Relaxed structures from a DFT study of Ti on W's site in W (Im-3m)

They can include metastable forms and reference structures, such as a clean host or a free molecule. Learned potentials proposed many of the starting structures, and made any amorphous part.

A periodic cell (TiW127), relaxed in PBEsol:
128
Lattice="0 12.6175 0 12.6175 0 0 0 0 -12.6175" pbc="T T T"
W 0 0 -12.61
W 3.152 3.151 -12.616
W 9.467 3.151 -12.616
W 3.152 9.467 -12.616
W 9.467 9.467 -12.616
W 1.581 1.58 -11.045
W 4.734 1.577 -11.042
W 7.884 1.577 -11.041
W 11.038 1.58 -11.045
W 1.577 4.734 -11.041
W 4.731 4.731 -11.042
W 7.888 4.731 -11.042
W 11.042 4.734 -11.041
W 1.577 7.884 -11.041
W 4.731 7.887 -11.042
W 7.887 7.887 -11.042
W 11.041 7.884 -11.042
W 1.581 11.038 -11.045
W 4.734 11.041 -11.041
W 7.884 11.041 -11.041
W 11.038 11.038 -11.045
Ti 0.001 0.001 -9.466
W 3.146 0 -9.465
W 6.309 0 -9.465
W 9.473 0 -9.465
W 0 3.146 -9.465
W 3.155 3.154 -9.465
W 6.309 3.154 -9.465
W 9.464 3.154 -9.465
W 0.001 6.309 -9.465
W 3.154 6.309 -9.465
W 6.309 6.309 -9.465
W 9.464 6.309 -9.465
W 0.001 9.472 -9.465
W 3.155 9.463 -9.465
W 6.309 9.464 -9.465
W 9.464 9.464 -9.465
W 1.581 1.58 -7.885
W 4.734 1.577 -7.889
W 7.885 1.577 -7.888
W 11.038 1.58 -7.885
W 1.577 4.734 -7.889
W 4.731 4.731 -7.888
W 7.887 4.731 -7.888
W 11.042 4.734 -7.888
W 1.577 7.884 -7.888
W 4.731 7.887 -7.888
W 7.888 7.887 -7.888
W 11.042 7.884 -7.889
W 1.58 11.038 -7.885
W 4.734 11.041 -7.888
W 7.884 11.041 -7.889
W 11.038 11.038 -7.885
W 0.001 0 -6.32
W 3.155 0 -6.311
W 6.309 0 -6.311
W 9.464 0 -6.311
W 0.001 3.154 -6.311
W 3.152 3.151 -6.314
W 6.309 3.154 -6.311
W 9.467 3.151 -6.314
W 0 6.309 -6.311
W 3.155 6.309 -6.311
W 6.309 6.309 -6.31
W 9.464 6.309 -6.311
W 0.001 9.463 -6.311
W 3.152 9.467 -6.314
W 6.309 9.464 -6.311
W 9.467 9.467 -6.314
W 1.577 1.577 -4.731
W 4.731 1.578 -4.734
W 7.887 1.578 -4.734
W 11.042 1.577 -4.731
W 1.578 4.731 -4.734
W 4.732 4.732 -4.733
W 7.886 4.732 -4.733
W 11.041 4.731 -4.734
W 1.578 7.887 -4.734
W 4.732 7.886 -4.733
W 7.886 7.886 -4.733
W 11.041 7.887 -4.734
W 1.577 11.042 -4.731
W 4.731 11.041 -4.734
W 7.888 11.041 -4.734
W 11.042 11.041 -4.731
W 0.001 0 -3.156
W 3.155 0 -3.156
W 6.309 0 -3.156
W 9.464 0 -3.156
W 0.001 3.154 -3.156
W 3.155 3.154 -3.156
W 6.309 3.156 -3.156
W 9.464 3.154 -3.156
W 0.001 6.309 -3.156
W 3.156 6.309 -3.156
W 6.309 6.309 -3.156
W 9.463 6.309 -3.156
W 0 9.464 -3.156
W 3.155 9.464 -3.156
W 6.309 9.462 -3.156
W 9.464 9.464 -3.156
W 1.577 1.577 -1.581
W 4.731 1.578 -1.578
W 7.887 1.578 -1.578
W 11.042 1.577 -1.581
W 1.577 4.731 -1.578
W 4.732 4.732 -1.579
W 7.886 4.732 -1.579
W 11.041 4.731 -1.578
W 1.578 7.887 -1.578
W 4.732 7.886 -1.579
W 7.887 7.886 -1.579
W 11.041 7.887 -1.578
W 1.577 11.041 -1.581
W 4.731 11.041 -1.578
W 7.887 11.041 -1.578
W 11.042 11.041 -1.581
W 3.155 0 -0.002
W 6.309 0 -0.001
W 9.464 0 -0.002
W 0.001 3.154 -0.002
W 6.309 3.154 -0.002
W 0.001 6.309 -0.001
W 3.155 6.309 -0.002
W 6.309 6.309 -0.003
W 9.464 6.309 -0.002
W 0 9.464 -0.002
W 6.309 9.463 -0.002
